Relaxed structures from a DFT study of these cases:
- Ti on In's site with added H near the interface of amorphous HfO2 on amorphous In2O3
- Ti on In's site near the interface of amorphous HfO2 on amorphous In2O3

They can include metastable forms and reference structures, such as a clean host or a free molecule. Learned potentials proposed many of the starting structures, and made any amorphous part.

A periodic cell (Hf40In51O158Ti, net moment 1 μB), relaxed in r2SCAN:
250
Lattice="11 0 0 0 11 0 0 0 26.2338" pbc="T T T"
O 10.885 9.5 0.009
Hf 7.722 8.152 0.22
O 5.842 9.479 0.244
Hf 5.543 5.51 0.313
O 9.524 7.16 0.263
O 10.994 4.584 0.393
O 3.865 6.486 0.545
In 9.848 0.251 0.619
O 1.08 0.843 0.559
In 1.788 5.723 0.623
O 7.745 0.873 0.729
O 2.729 3.696 0.989
O 2.798 9.687 1.11
In 5.751 0.354 1.389
In 0.773 2.923 1.399
In 4.337 8.321 1.438
O 3.799 1.284 1.589
O 6.496 7.217 1.651
O 8.666 9.354 1.671
O 9.916 2.005 1.871
In 10.714 8.367 1.914
In 7.945 2.884 2.03
O 5.589 4.632 2.085
O 1.492 7.287 2.11
In 2.143 0.167 2.45
O 6.12 2.04 2.623
In 4.209 3.085 2.689
O 1.013 4.787 2.878
O 8.265 4.734 3.04
O 0.205 10.225 3.079
O 5.662 10.177 3.221
O 1.382 1.977 3.276
In 6.51 5.954 3.441
O 4.266 7.519 3.413
In 7.518 9.174 3.363
In 10.158 5.387 3.615
O 9.965 7.504 3.74
In 2.378 6.475 3.801
In 10.309 1.436 3.898
O 8.272 1.989 4.07
O 3.514 4.524 4.164
O 2.712 10.576 4.492
In 6.37 0.953 4.561
O 4.387 1.998 4.639
In 1.584 3.632 4.64
O 7.118 7.586 4.557
O 10.437 3.449 4.765
In 4.267 9.057 4.877
O 7.907 10.417 4.99
In 0.818 9.629 5.052
O 2.263 8.076 5.312
O 6.426 4.99 5.39
In 8.319 3.596 5.479
O 1.281 5.62 5.549
O 10.734 0.507 5.699
O 9.217 5.538 5.672
In 8.937 7.572 5.688
In 4.8 3.712 5.806
In 3.253 0.88 6.132
O 6.744 2.378 6.218
O 5.14 10.679 6.178
O 1.899 2.589 6.412
O 10.376 8.921 6.493
O 4.641 7.917 6.696
In 9.016 10.602 6.697
In 10.767 4.994 6.986
In 2.647 6.741 7
In 6.048 6.329 7.07
O 4.198 5.207 7.226
O 7.528 7.926 7.261
In 0.372 1.665 7.496
O 4.26 2.36 7.477
O 9.668 3.164 7.456
O 1.931 10.916 7.589
In 6.076 1.411 7.903
In 5.734 9.354 7.911
O 1.564 5.032 8.128
O 7.476 10.784 8.244
O 10.079 6.483 8.318
O 10.228 0.153 8.379
In 2.997 3.642 8.529
In 0.449 9.293 8.538
O 7.275 5.247 8.609
O 1.746 7.697 8.606
O 4.756 0.02 8.999
In 8.282 7.216 9.118
O 1.514 2.218 9.346
O 5.876 7.774 9.316
In 8.732 3.597 9.356
In 2.684 0.404 9.574
O 6.668 2.458 9.622
In 0.718 6.09 9.711
O 9.623 8.905 9.683
In 8.865 10.941 9.985
O 10.45 4.446 10.112
O 4.04 4.301 10.173
In 6.037 4.518 10.169
O 1.389 10.016 10.398
O 9.389 1.903 10.642
In 5.551 0.837 10.856
In 0.388 2.888 11.115
O 7.844 7.44 11.18
Ti 5.563 7.972 11.154
O 6.033 9.792 11.181
O 3.59 1.228 11.303
O 3.718 7.577 11.267
O 7.799 4.356 11.35
O 0.524 7.201 11.455
O 1.702 4.79 11.556
O 5.708 6.029 11.671
In 9.713 8.295 11.777
In 2.018 8.682 11.839
In 3.666 5.435 11.991
O 8.891 10.258 12.008
O 6.835 1.123 12.381
In 8.273 2.646 12.433
In 7.597 6.018 12.745
O 1.001 1.65 12.775
O 10.223 3.698 12.9
In 0.21 5.523 12.927
In 3.035 2.268 13.042
O 4.489 3.711 13.105
O 5.895 8.32 13.203
In 7.013 10.141 13.164
O 0.2 9.075 13.282
O 9.494 6.829 13.371
O 3.159 9.092 13.528
In 10.158 10.824 13.612
O 9.243 1.603 14.017
O 3.934 6.091 14.129
O 7.157 3.379 14.187
O 1.596 3.965 14.236
O 3.648 1.004 14.586
Hf 0.138 2.643 14.564
O 6.721 5.921 14.616
O 8.759 9.352 14.608
Hf 4.509 8.064 14.716
Hf 5.408 4.256 14.833
O 0.753 6.416 14.762
In 2.208 10.44 14.769
O 6.846 0.292 15.103
Hf 10.444 7.977 15.138
O 0.465 0.532 15.152
Hf 2.421 5.484 15.522
Hf 7.927 2.166 15.636
O 9.672 3.588 15.667
O 1.197 8.828 15.694
O 6.199 8.406 15.822
O 3.59 3.836 15.927
O 3.832 9.745 16.067
Hf 4.899 0.598 16.191
O 9.192 6.498 16.245
O 5.889 2.566 16.286
O 3.349 7.17 16.329
Hf 7.124 6.794 16.478
Hf 8.033 10.014 16.472
O 9.123 0.754 16.565
O 0.916 2.447 16.583
O 5.679 5.322 16.739
O 9.987 9.247 16.849
Hf 9.386 4.71 17.282
Hf 0.093 0.791 17.392
O 1.749 5.052 17.374
Hf 2.276 8.533 17.361
O 8.034 3.198 17.49
O 6.24 10.701 17.472
O 3.638 1.146 17.626
Hf 2.571 3.117 17.655
O 7.795 8.336 17.773
O 1.47 10.404 17.881
Hf 6.242 3.957 18.032
O 0.67 7.479 18.113
O 7.648 5.588 18.26
O 4.4 3.408 18.567
O 10.612 4.448 18.777
Hf 9.923 8.601 18.807
O 8.487 10.351 18.794
O 1.487 1.673 18.949
O 10.065 1.565 19.017
Hf 6.567 9.657 19.124
O 3.16 9.038 19.187
Hf 2.912 0.142 19.377
Hf 1.211 5.826 19.362
O 5.822 7.825 19.374
O 2.13 3.888 19.638
O 3.148 6.264 19.578
O 9.058 7.181 19.895
O 4.957 10.701 19.911
Hf 0.234 2.927 20.13
O 6.122 4.459 20.097
Hf 7.139 6.393 20.223
O 10.498 9.89 20.239
Hf 8.945 0.578 20.409
Hf 4.086 3.65 20.534
Hf 4.022 7.668 20.515
O 7.203 1.782 20.575
O 0.506 7.414 20.639
O 3.66 1.684 20.785
O 7.195 10.224 21.043
O 0.287 4.904 21.178
O 1.925 10.737 21.209
O 9.583 2.469 21.328
O 8.431 5.118 21.284
Hf 5.629 0.757 21.535
O 5.478 6.654 21.521
Hf 0.848 9.085 21.732
Hf 7.448 3.47 21.823
Hf 9.902 6.518 21.835
O 1.094 2.459 21.986
O 3.201 4.715 21.98
O 7.805 7.579 21.984
O 5.374 2.829 22.148
O 2.781 8.048 22.052
O 9.331 0.108 22.358
O 10.015 8.512 22.635
O 4.258 10.907 22.723
Hf 2.48 1.054 22.819
Hf 8.052 9.546 22.877
Hf 1.322 4.438 23.02
O 6.464 4.77 23.189
O 0.64 6.445 23.213
Hf 10.239 1.77 23.272
Hf 6.509 6.789 23.39
O 6.788 0.306 23.495
O 8.216 2.755 23.496
Hf 4.443 4.393 23.617
O 6.168 8.82 23.63
O 0.821 0.582 23.814
O 2.998 2.814 23.812
O 1.158 9.022 23.823
O 9.193 6.275 23.887
O 10.754 3.642 23.993
O 4.585 6.424 24.002
Hf 2.632 7.3 24.021
O 2.51 5.222 24.494
Hf 5.04 10.295 24.534
Hf 10.476 7.864 24.688
O 8.587 9.009 24.793
O 3.152 0.426 24.86
O 3.532 8.91 24.908
O 9.37 1.102 25.001
Hf 7.446 1.762 25.096
In 9.409 4.743 25.315
O 6.9 6.556 25.432
O 4.985 3.886 25.51
O 5.499 1.127 25.57
O 1.282 7.361 25.611
Hf 1.794 10.088 25.557
In 3.551 2.24 25.877
O 7.862 3.579 26.166

A periodic cell (Hf40In51O158Ti, charge +1), relaxed in r2SCAN:
250
Lattice="11 0 0 0 11 0 0 0 26.2338" pbc="T T T"
O 10.886 9.5 0.018
Hf 7.727 8.148 0.218
Hf 5.577 5.481 0.323
O 9.528 7.164 0.275
O 5.838 9.47 0.268
O 10.992 4.582 0.405
In 9.845 0.248 0.618
O 1.079 0.84 0.571
In 1.804 5.708 0.578
O 3.892 6.452 0.552
O 7.741 0.881 0.739
O 2.731 3.686 0.999
O 2.793 9.676 1.119
In 5.748 0.345 1.397
In 0.773 2.919 1.406
In 4.324 8.3 1.412
O 3.799 1.274 1.6
O 6.531 7.197 1.668
O 8.669 9.36 1.677
O 9.92 1.997 1.882
In 10.72 8.349 1.905
In 7.942 2.858 2.033
O 5.602 4.613 2.105
O 1.494 7.256 2.096
In 2.141 0.158 2.451
O 6.117 2.025 2.644
In 4.208 3.074 2.694
O 1.009 4.766 2.895
O 8.255 4.678 3.127
O 0.216 10.201 3.092
O 5.672 10.174 3.25
O 1.386 1.964 3.29
O 4.27 7.513 3.401
In 7.521 9.153 3.357
In 6.501 5.949 3.453
In 10.165 5.376 3.625
O 9.96 7.49 3.737
In 2.381 6.455 3.786
In 10.319 1.421 3.903
O 8.278 1.939 4.075
O 3.512 4.517 4.17
O 2.72 10.563 4.503
In 6.372 0.932 4.567
O 4.381 1.994 4.65
In 1.581 3.621 4.649
O 7.119 7.578 4.564
O 10.434 3.431 4.781
In 4.276 9.049 4.866
O 7.907 10.375 5.009
In 0.828 9.611 5.054
O 2.269 8.058 5.3
In 8.303 3.602 5.423
O 6.414 4.997 5.407
O 1.272 5.611 5.55
O 10.743 0.489 5.702
O 9.22 5.528 5.684
In 8.936 7.559 5.688
In 4.8 3.708 5.809
In 3.252 0.875 6.133
O 6.745 2.378 6.207
O 5.151 10.684 6.186
O 1.896 2.579 6.421
O 10.383 8.904 6.489
O 4.646 7.92 6.686
In 9.027 10.587 6.694
In 10.759 4.97 6.997
In 2.636 6.726 6.988
In 6.04 6.329 7.095
O 4.191 5.206 7.225
O 7.539 7.913 7.263
In 0.369 1.65 7.499
O 4.26 2.357 7.477
O 9.673 3.138 7.46
O 1.934 10.904 7.584
In 6.072 1.397 7.882
In 5.743 9.343 7.912
O 1.563 5.021 8.123
O 7.481 10.779 8.23
O 10.087 6.476 8.321
O 10.228 0.133 8.376
In 2.991 3.631 8.53
In 0.442 9.269 8.544
O 7.272 5.226 8.606
O 1.747 7.685 8.595
O 4.759 0.005 8.984
In 8.287 7.193 9.119
O 1.516 2.201 9.341
In 8.726 3.57 9.348
O 5.878 7.745 9.292
In 2.685 0.387 9.567
O 6.668 2.437 9.602
In 0.726 6.071 9.717
O 9.616 8.894 9.68
In 8.862 10.919 9.986
O 10.453 4.419 10.078
O 4.039 4.289 10.167
In 6.034 4.499 10.168
O 1.392 9.999 10.386
O 9.383 1.881 10.629
In 5.561 0.81 10.84
In 0.387 2.884 11.11
Ti 5.572 7.961 11.149
O 6.101 9.775 11.122
O 7.85 7.414 11.176
O 3.604 1.21 11.281
O 7.8 4.332 11.331
O 3.727 7.584 11.256
O 0.519 7.199 11.445
O 1.699 4.803 11.531
O 5.714 6.02 11.659
In 9.709 8.283 11.783
In 2.012 8.673 11.843
In 3.667 5.437 11.988
O 8.898 10.252 12.005
O 6.83 1.114 12.371
In 8.275 2.631 12.427
In 7.608 5.987 12.74
O 1.025 1.665 12.758
O 10.222 3.693 12.88
In 0.221 5.516 12.936
In 3.056 2.253 13.024
O 4.488 3.711 13.09
O 5.874 8.342 13.174
In 7.018 10.137 13.16
O 0.195 9.066 13.275
O 9.495 6.811 13.366
O 3.153 9.095 13.522
In 10.149 10.807 13.631
O 9.25 1.6 14.006
O 3.929 6.095 14.117
O 7.16 3.379 14.172
O 1.583 3.986 14.224
O 3.658 1.001 14.574
Hf 0.143 2.643 14.556
O 6.713 5.924 14.6
O 8.757 9.345 14.6
Hf 4.505 8.069 14.713
Hf 5.408 4.253 14.828
O 0.757 6.426 14.761
In 2.213 10.444 14.769
O 6.851 0.293 15.095
O 0.471 0.538 15.138
Hf 10.444 7.972 15.143
Hf 2.423 5.488 15.521
Hf 7.931 2.167 15.629
O 9.673 3.587 15.656
O 1.193 8.837 15.691
O 6.206 8.41 15.797
O 3.587 3.836 15.914
O 3.836 9.747 16.06
Hf 4.902 0.601 16.188
O 9.188 6.494 16.237
O 5.892 2.568 16.275
O 3.351 7.176 16.321
Hf 7.124 6.795 16.47
Hf 8.029 10.012 16.47
O 9.127 0.752 16.555
O 0.919 2.451 16.573
O 5.682 5.319 16.728
O 9.979 9.236 16.845
Hf 9.386 4.707 17.277
Hf 0.093 0.801 17.392
O 1.752 5.055 17.372
Hf 2.272 8.537 17.359
O 8.035 3.197 17.482
O 6.241 10.703 17.468
O 3.638 1.149 17.619
Hf 2.571 3.121 17.653
O 7.784 8.335 17.767
O 1.466 10.409 17.876
Hf 6.244 3.959 18.029
O 0.669 7.481 18.108
O 7.648 5.588 18.255
O 4.399 3.415 18.562
O 10.611 4.45 18.774
Hf 9.923 8.603 18.809
O 8.487 10.35 18.793
O 1.485 1.679 18.943
O 10.063 1.568 19.018
Hf 6.565 9.66 19.124
O 3.157 9.043 19.182
Hf 2.911 0.147 19.374
Hf 1.209 5.828 19.361
O 5.821 7.829 19.373
O 2.127 3.891 19.639
O 3.147 6.263 19.579
O 9.053 7.186 19.896
O 4.955 10.707 19.907
Hf 0.231 2.931 20.132
O 6.123 4.462 20.095
Hf 7.137 6.395 20.22
O 10.497 9.895 20.24
Hf 8.943 0.58 20.411
Hf 4.083 3.659 20.531
Hf 4.02 7.672 20.509
O 7.202 1.786 20.581
O 0.5 7.418 20.634
O 3.662 1.69 20.782
O 7.192 10.228 21.047
O 0.283 4.906 21.18
O 1.924 10.744 21.208
O 9.582 2.47 21.333
O 8.427 5.122 21.288
Hf 5.623 0.764 21.529
O 5.475 6.655 21.517
Hf 0.845 9.09 21.727
Hf 7.447 3.475 21.828
Hf 9.9 6.521 21.835
O 1.092 2.461 21.989
O 3.197 4.716 21.987
O 7.802 7.58 21.991
O 2.78 8.058 22.046
O 5.371 2.837 22.149
O 9.329 0.11 22.362
O 10.014 8.513 22.636
O 4.26 10.913 22.729
Hf 2.476 1.056 22.82
Hf 8.052 9.547 22.88
Hf 1.321 4.439 23.02
O 6.462 4.773 23.199
O 0.649 6.451 23.209
Hf 10.238 1.772 23.274
Hf 6.492 6.794 23.384
O 6.79 0.314 23.509
O 8.216 2.77 23.509
Hf 4.442 4.391 23.62
O 6.17 8.825 23.641
O 0.819 0.586 23.821
O 2.998 2.813 23.819
O 1.158 9.028 23.82
O 9.209 6.274 23.898
O 10.759 3.64 24.001
O 4.57 6.426 23.986
Hf 2.63 7.303 24.007
O 2.5 5.223 24.511
Hf 5.037 10.299 24.534
Hf 10.477 7.864 24.685
O 8.594 9.012 24.799
O 3.148 0.422 24.867
O 3.534 8.904 24.917
O 9.365 1.11 25.009
Hf 7.439 1.762 25.094
In 9.41 4.73 25.314
O 6.893 6.564 25.431
O 4.987 3.877 25.515
O 5.496 1.12 25.585
O 1.287 7.373 25.611
Hf 1.793 10.08 25.557
In 3.549 2.234 25.88
O 7.847 3.596 26.188

A periodic cell (Hf40In51O158Ti, charge +3), relaxed in r2SCAN:
250
Lattice="11 0 0 0 11 0 0 0 26.2338" pbc="T T T"
O 10.888 9.518 0.019
Hf 5.403 5.506 0.184
O 5.84 9.514 0.249
O 9.515 7.218 0.305
Hf 7.724 8.222 0.262
O 10.939 4.586 0.407
O 1.096 0.861 0.54
In 9.813 0.245 0.628
O 3.789 6.538 0.594
O 7.724 0.903 0.738
In 1.709 5.745 0.727
O 2.718 3.72 0.967
O 2.802 9.714 1.132
In 0.766 2.907 1.338
In 5.748 0.382 1.4
In 4.358 8.363 1.449
O 3.807 1.319 1.592
O 8.663 9.437 1.721
O 9.92 2 1.866
O 6.562 7.477 1.857
In 10.658 8.427 1.946
In 7.951 2.868 1.988
O 5.58 4.707 1.989
O 1.416 7.351 2.163
In 2.152 0.198 2.452
O 6.125 2.081 2.651
In 4.236 3.132 2.655
O 1.016 4.832 2.848
O 8.277 4.715 2.979
O 0.197 10.281 3.095
O 1.377 2.007 3.25
O 5.635 10.213 3.259
In 6.555 5.928 3.383
O 4.222 7.571 3.424
In 7.42 9.057 3.369
In 10.14 5.408 3.557
O 9.869 7.525 3.742
In 2.381 6.52 3.791
In 10.33 1.453 3.885
O 8.291 1.969 4.088
O 3.543 4.531 4.134
O 2.681 10.616 4.504
In 6.38 0.941 4.572
O 4.383 1.99 4.648
In 1.623 3.65 4.581
O 7.046 7.495 4.681
O 10.469 3.488 4.78
In 4.22 9.094 4.873
In 0.798 9.655 5.039
O 7.849 10.343 5.012
O 6.437 4.896 5.316
O 2.245 8.121 5.331
In 8.295 3.571 5.464
O 1.332 5.645 5.501
O 9.173 5.534 5.606
O 10.721 0.541 5.708
In 8.946 7.578 5.718
In 4.809 3.666 5.813
In 3.239 0.916 6.121
O 5.074 10.673 6.209
O 6.736 2.313 6.259
O 1.915 2.646 6.403
O 10.365 8.963 6.486
O 4.637 7.914 6.702
In 8.987 10.639 6.679
In 10.793 4.956 6.817
In 6.1 6.367 6.847
In 2.667 6.755 6.97
O 4.215 5.203 7.155
O 7.502 8.046 7.26
In 0.372 1.699 7.473
O 9.725 3.195 7.453
O 4.24 2.3 7.572
O 1.935 10.971 7.594
In 5.76 9.418 7.804
In 6.089 1.473 8.071
O 1.534 5.073 8.082
O 9.956 6.412 8.155
O 7.472 10.828 8.272
O 10.198 0.193 8.369
In 2.988 3.707 8.485
O 1.702 7.753 8.525
In 0.471 9.403 8.485
O 7.184 5.487 8.563
In 8.259 7.301 9.084
O 4.826 10.972 9.23
O 1.519 2.271 9.321
In 8.831 3.712 9.326
O 6.938 2.744 9.405
O 5.91 8.117 9.422
In 2.706 0.495 9.548
In 0.563 6.22 9.507
O 9.687 8.857 9.643
In 8.845 0.032 9.996
O 4.063 4.431 10.093
In 6.071 4.548 10.091
O 10.48 4.578 10.236
O 1.427 10.06 10.342
O 9.494 1.96 10.611
In 0.399 2.878 11.098
Ti 5.589 7.855 11.134
O 7.851 7.479 11.204
In 5.261 0.303 11.293
O 7.81 4.344 11.329
O 3.733 7.554 11.268
O 3.486 1.236 11.403
O 0.668 7.041 11.405
O 5.75 6.062 11.689
In 9.83 8.24 11.715
In 2.026 8.681 11.748
O 7.113 0.868 11.829
O 1.839 4.361 11.806
In 3.655 5.431 11.938
O 9.122 10.227 11.922
O 5.829 9.419 12.162
In 8.304 2.591 12.368
In 7.754 5.933 12.689
O 0.912 1.55 12.801
O 10.205 3.674 12.933
In 0.274 5.451 12.885
In 2.908 2.461 13.069
O 4.495 3.789 13.095
O 0.347 9.007 13.145
O 9.579 6.835 13.315
In 7.46 10.261 13.282
O 3.15 9.324 13.401
In 10.523 10.907 13.367
O 9.237 1.479 13.969
O 3.544 6.244 13.969
O 7.083 3.034 14.08
O 1.571 3.828 14.336
O 3.745 1.099 14.537
O 6.797 5.641 14.47
Hf 0.043 2.607 14.622
O 9.174 9.572 14.577
Hf 3.926 8.073 14.746
Hf 5.483 4.065 14.809
O 0.727 6.323 14.769
O 7.187 8.447 14.763
In 2.264 10.613 14.794
O 6.923 0.245 15.066
O 5.846 8.015 15.092
Hf 10.518 7.964 15.105
O 0.495 0.55 15.219
Hf 2.377 5.375 15.539
O 1.317 8.827 15.618
Hf 7.965 2.087 15.665
O 9.567 3.544 15.654
O 3.606 3.788 15.914
O 3.792 9.752 16.118
Hf 4.921 0.625 16.213
O 9.159 6.41 16.155
O 5.918 2.518 16.289
Hf 7.132 6.72 16.29
O 3.264 7.107 16.391
Hf 8.159 9.956 16.445
O 9.187 0.725 16.622
O 0.845 2.505 16.648
O 5.692 5.266 16.618
O 9.898 8.904 16.911
Hf 9.351 4.701 17.299
O 1.765 5.009 17.405
O 7.175 8.394 17.392
Hf 2.271 8.557 17.441
O 6.341 10.848 17.432
Hf 0.102 0.835 17.458
O 8.015 3.177 17.526
O 3.557 1.094 17.576
Hf 2.576 3.079 17.675
Hf 6.243 3.98 18.02
O 1.291 10.291 18.016
O 0.766 7.416 18.117
O 7.619 5.634 18.174
O 4.42 3.353 18.552
O 10.599 4.461 18.784
O 8.548 10.13 18.764
O 1.485 1.645 18.974
O 10.037 1.56 19.038
Hf 10.176 8.603 18.974
Hf 6.544 9.666 19.047
O 3.205 9.031 19.215
Hf 2.917 0.133 19.439
Hf 1.252 5.783 19.371
O 5.824 7.87 19.51
O 2.139 3.857 19.636
O 3.184 6.242 19.619
O 8.987 7.288 19.796
O 4.977 10.765 19.843
Hf 0.211 2.929 20.146
O 6.122 4.496 20.065
Hf 7.122 6.42 20.241
Hf 8.929 0.53 20.414
O 10.524 9.98 20.383
Hf 4.102 3.647 20.52
O 7.212 1.783 20.565
O 0.435 7.499 20.594
Hf 4.038 7.634 20.604
O 3.645 1.677 20.796
O 7.198 10.218 20.995
O 0.308 4.934 21.163
O 8.456 5.133 21.247
O 1.969 10.696 21.233
O 9.574 2.463 21.33
Hf 5.641 0.757 21.516
O 5.477 6.615 21.615
Hf 7.483 3.468 21.804
Hf 0.865 9.1 21.835
Hf 9.877 6.546 21.859
O 1.085 2.46 21.981
O 3.204 4.705 21.956
O 7.82 7.562 21.983
O 5.388 2.846 22.108
O 2.749 7.991 22.113
O 9.264 0.133 22.375
O 10.001 8.528 22.678
O 4.266 10.893 22.702
Hf 2.494 1.061 22.817
Hf 8.023 9.55 22.88
Hf 1.313 4.443 23.01
O 6.508 4.75 23.209
O 0.546 6.432 23.231
Hf 10.234 1.756 23.272
O 6.769 0.29 23.473
O 8.217 2.743 23.482
Hf 6.607 6.75 23.468
Hf 4.456 4.386 23.569
O 6.169 8.786 23.637
O 0.815 0.535 23.762
O 3.002 2.814 23.797
O 9.072 6.289 23.906
O 1.165 8.987 23.891
O 10.751 3.636 23.988
Hf 2.648 7.287 24.107
O 4.67 6.363 24.171
O 2.525 5.224 24.439
Hf 5.043 10.29 24.522
Hf 10.452 7.871 24.732
O 3.147 0.424 24.838
O 8.569 9.038 24.811
O 9.367 1.102 25.008
O 3.543 8.904 24.953
Hf 7.435 1.759 25.081
In 9.386 4.708 25.284
O 4.967 3.833 25.464
O 5.494 1.115 25.56
O 6.883 6.588 25.568
O 1.251 7.304 25.634
Hf 1.798 10.109 25.584
In 3.536 2.234 25.863
O 7.856 3.553 26.135

A periodic cell (Hf40In51O158Ti, charge +3), relaxed in HSE06:
250
Lattice="11 0 0 0 11 0 0 0 26.2338" pbc="T T T"
O 10.867 9.513 0.038
Hf 5.527 5.531 0.328
O 9.509 7.2 0.331
Hf 7.706 8.141 0.27
O 5.785 9.468 0.309
O 10.964 4.549 0.41
In 9.823 0.248 0.637
O 1.054 0.867 0.561
O 3.824 6.466 0.55
O 7.736 0.857 0.742
In 1.746 5.691 0.656
O 2.711 3.683 0.992
O 2.73 9.733 1.116
In 5.742 0.355 1.415
In 0.761 2.896 1.374
In 4.21 8.328 1.358
O 3.803 1.301 1.612
O 6.504 7.146 1.649
O 8.627 9.353 1.737
O 9.913 1.98 1.901
In 10.702 8.373 1.926
In 7.952 2.844 2.02
O 5.593 4.627 2.092
O 1.475 7.288 2.102
In 2.125 0.197 2.456
O 6.134 2.038 2.649
In 4.228 3.098 2.687
O 1.004 4.804 2.877
O 8.278 4.659 3.123
O 0.212 10.22 3.087
O 1.365 1.996 3.275
O 5.669 10.244 3.301
In 6.562 5.94 3.412
O 4.204 7.616 3.353
In 7.486 9.216 3.415
In 10.168 5.395 3.608
In 2.378 6.505 3.778
O 10.016 7.491 3.771
In 10.329 1.484 3.925
O 8.291 1.962 4.098
O 3.516 4.542 4.148
O 7.171 7.566 4.534
O 2.69 10.616 4.515
In 6.368 0.988 4.591
In 1.607 3.654 4.607
O 4.391 2.037 4.659
O 10.456 3.487 4.811
In 4.223 9.106 4.826
In 0.806 9.63 5.023
O 7.848 10.408 5.079
O 2.248 8.1 5.301
In 8.268 3.643 5.376
O 6.396 5.014 5.365
O 1.317 5.635 5.535
O 10.75 0.522 5.699
O 9.193 5.543 5.67
In 8.962 7.576 5.685
In 4.786 3.74 5.808
In 3.253 0.927 6.127
O 6.743 2.414 6.226
O 5.103 10.732 6.199
O 1.915 2.616 6.389
O 10.37 8.952 6.477
O 4.672 7.958 6.606
In 9.043 10.641 6.691
In 10.788 4.96 6.898
In 6.047 6.376 6.995
In 2.641 6.762 6.961
O 4.192 5.256 7.199
O 7.522 7.982 7.256
In 0.403 1.696 7.481
O 4.266 2.388 7.513
O 9.768 3.173 7.502
O 1.966 10.977 7.617
In 5.783 9.434 7.756
In 6.1 1.5 7.973
O 1.549 5.036 8.115
O 10.071 6.449 8.232
O 7.497 10.846 8.255
O 10.261 0.174 8.355
In 3.007 3.695 8.524
O 1.717 7.712 8.546
In 0.483 9.34 8.509
O 7.215 5.42 8.595
O 4.818 0.056 9.101
In 8.341 7.238 9.055
O 5.712 7.962 9.238
In 8.789 3.617 9.331
O 1.527 2.27 9.352
O 6.881 2.659 9.466
In 2.676 0.472 9.576
In 0.661 6.12 9.626
O 9.65 8.919 9.644
In 8.925 10.997 9.953
In 6.071 4.531 10.121
O 4.08 4.322 10.153
O 10.398 4.534 10.207
O 1.418 10.034 10.362
O 9.459 1.923 10.651
Ti 5.5 7.891 10.975
In 5.388 0.533 11.053
In 0.398 2.932 11.109
O 7.794 7.479 11.102
O 3.669 7.55 11.257
O 3.518 1.218 11.377
O 7.767 4.362 11.379
O 0.507 7.179 11.394
O 1.693 4.724 11.583
O 5.692 6.095 11.627
In 9.702 8.292 11.726
O 5.86 9.568 11.652
In 1.98 8.667 11.783
O 8.977 10.272 11.947
In 3.641 5.416 11.955
O 6.94 1.061 12.166
In 8.303 2.65 12.416
In 7.607 6.009 12.673
O 0.922 1.579 12.756
O 10.229 3.695 12.929
In 0.173 5.534 12.86
In 2.981 2.309 13.111
O 4.46 3.743 13.113
O 0.214 9.06 13.214
O 9.46 6.847 13.296
In 7.245 10.263 13.252
In 10.408 10.938 13.376
O 3.098 9.164 13.471
O 6.087 8.493 13.888
O 9.245 1.532 13.989
O 3.685 6.203 14.014
O 7.159 3.252 14.173
O 1.64 3.844 14.216
O 6.643 5.851 14.492
O 3.683 0.993 14.578
Hf 0.106 2.628 14.586
O 8.84 9.387 14.607
O 0.689 6.346 14.733
Hf 4.187 8.057 14.718
Hf 5.447 4.145 14.829
In 2.216 10.488 14.813
O 6.911 0.281 15.105
Hf 10.437 7.984 15.105
O 0.482 0.54 15.154
O 6.231 8.382 15.329
Hf 2.369 5.417 15.493
Hf 7.966 2.113 15.654
O 9.645 3.526 15.686
O 1.195 8.835 15.683
O 3.608 3.834 15.914
O 3.812 9.7 16.085
Hf 4.92 0.614 16.222
O 9.128 6.38 16.157
O 5.901 2.522 16.277
O 3.309 7.128 16.333
Hf 7.148 6.694 16.37
Hf 8.118 10.003 16.494
O 9.197 0.726 16.613
O 0.931 2.473 16.585
O 5.718 5.253 16.673
O 9.864 8.926 16.912
Hf 9.369 4.668 17.305
Hf 0.127 0.849 17.441
O 1.759 5.023 17.367
Hf 2.273 8.538 17.397
O 8.026 3.158 17.51
O 7.25 8.361 17.458
O 6.303 10.8 17.463
O 3.587 1.092 17.595
Hf 2.592 3.11 17.668
Hf 6.256 3.941 18.047
O 1.329 10.32 17.979
O 0.752 7.423 18.111
O 7.641 5.589 18.211
O 4.428 3.348 18.57
O 10.621 4.435 18.774
O 8.536 10.157 18.786
O 10.065 1.548 19.04
O 1.5 1.669 18.951
Hf 10.155 8.596 18.969
Hf 6.548 9.655 19.093
O 3.195 9.048 19.174
Hf 2.918 0.136 19.433
Hf 1.242 5.789 19.358
O 5.819 7.86 19.485
O 2.153 3.876 19.629
O 3.152 6.283 19.589
O 8.963 7.3 19.817
O 4.973 10.73 19.897
O 6.129 4.469 20.081
Hf 0.232 2.922 20.152
Hf 7.123 6.409 20.254
Hf 8.947 0.533 20.431
O 10.531 9.972 20.367
Hf 4.112 3.633 20.544
O 7.223 1.782 20.598
O 0.409 7.493 20.574
Hf 4.016 7.668 20.561
O 3.657 1.671 20.806
O 7.21 10.22 21.025
O 0.301 4.917 21.153
O 1.961 10.71 21.239
O 9.603 2.432 21.341
O 8.454 5.125 21.256
Hf 5.656 0.75 21.545
O 5.453 6.63 21.547
Hf 7.462 3.478 21.836
Hf 0.857 9.094 21.821
Hf 9.89 6.532 21.87
O 1.111 2.46 21.985
O 3.213 4.692 21.969
O 7.808 7.536 22.022
O 5.393 2.83 22.13
O 2.744 8.05 22.074
O 9.286 0.113 22.392
O 9.996 8.506 22.675
O 4.27 10.918 22.738
Hf 2.51 1.074 22.824
Hf 8.031 9.542 22.904
Hf 1.333 4.442 22.997
O 0.67 6.465 23.138
O 6.464 4.78 23.182
Hf 10.244 1.752 23.282
Hf 6.462 6.799 23.416
O 6.78 0.302 23.508
O 8.226 2.764 23.513
Hf 4.437 4.399 23.626
O 6.138 8.832 23.62
O 0.838 0.555 23.796
O 3.025 2.815 23.819
O 9.263 6.24 23.931
O 1.13 9.003 23.888
O 10.78 3.622 23.981
O 4.559 6.428 24.03
Hf 2.594 7.289 24.061
O 2.503 5.211 24.467
Hf 5.016 10.297 24.552
Hf 10.442 7.86 24.738
O 8.546 8.985 24.817
O 3.156 0.455 24.871
O 9.376 1.099 25.018
O 3.491 8.922 24.954
Hf 7.449 1.744 25.101
In 9.424 4.657 25.287
O 6.882 6.569 25.436
O 4.996 3.893 25.517
O 5.505 1.111 25.596
O 1.219 7.267 25.614
Hf 1.757 10.158 25.553
In 3.582 2.259 25.887
O 7.887 3.544 26.184
